Relaxed structures from a DFT study of the aqueous cleavage of the P-O bond of PO(OH)2-OPO(OH)2 (a cluster model of phosphosilicate glass) by OH⁻; 3 further explicit waters

They can include metastable forms and fragments. Learned potentials proposed many of the starting structures.

The reactants' complex (11 H, 11 O and 2 P atoms, charge -1, singlet), relaxed in B3LYP-D4 in a continuum of water:
24
pbc="F F F"
O 1.961 -0.163 -0.943
P 1.697 -0.164 0.63
O 2.516 -1.229 1.284
O 1.807 1.234 1.181
O 0.128 -0.571 0.746
P -0.985 -1.085 -0.317
O -0.511 -0.634 -1.681
O -2.318 -0.605 0.152
O -0.926 -2.659 -0.179
O -0.502 2.074 -2.011
O -2.262 1.736 1.488
O -0.131 2.717 0.453
O 1.484 -3.577 0.279
H 1.953 -2.792 0.661
H 0.675 2.147 0.767
H -0.585 1.087 -1.971
H 1.119 -0.31 -1.464
H 0.007 -3.044 -0.069
H -2.328 0.85 1.039
H -2.184 1.543 2.435
H -0.968 2.349 0.927
H -0.27 2.505 -0.543
H -1.355 2.396 -2.343
H 1.979 -3.805 -0.522

The products' complex (11 H, 11 O and 2 P atoms, charge -1, singlet), relaxed in B3LYP-D4 in a continuum of water:
24
pbc="F F F"
O 1.444 0.893 -2.556
P 2.215 1.589 -1.372
O 2.561 0.483 -0.303
O 3.437 2.26 -1.861
O 1.217 2.604 -0.693
P -0.42 0.56 1.612
O 0.688 -0.411 1.259
O -1.668 -0.204 2.205
O -0.817 1.496 0.493
O -0.91 0.051 -1.917
O -0.194 -2.258 -0.549
O 0.021 1.502 2.827
O -2.55 -2.219 0.806
H -1.764 -2.391 0.232
H 0.266 -1.695 0.121
H -2.029 -0.975 1.65
H 0.4 2.2 -0.24
H -0.719 -0.852 -1.577
H 0.419 -2.967 -0.793
H 1.811 0.131 0.29
H 0.378 1.028 3.597
H -1.035 0.584 -1.098
H -3.257 -1.951 0.199
H 0.506 0.543 -2.334

An intermediate (11 H, 11 O and 2 P atoms, charge -1, singlet), relaxed in B3LYP-D4 in a continuum of water:
24
pbc="F F F"
O 0.657 1.04 -0.969
P 1.58 0.452 0.168
O 2.798 -0.158 -0.425
O 1.969 1.607 1.147
O 0.692 -0.532 1.016
P -2.767 -0.112 -1.575
O -4.175 0.15 -1.932
O -1.982 0.941 -0.868
O -2.117 -1.401 -1.905
O -0.101 -2.511 -0.358
O -1.656 0.851 1.959
O 0.051 2.948 2.208
O 2.272 -2.529 -1.735
H 2.561 -1.697 -1.288
H 1.208 2.164 1.55
H -0.795 -2.146 -0.953
H -0.337 0.988 -0.853
H 0.341 -1.358 0.487
H -1.977 0.958 1.042
H -0.901 0.241 1.844
H -0.678 2.274 2.158
H -0.236 3.681 1.642
H 0.699 -2.639 -0.926
H 2.894 -3.209 -1.434
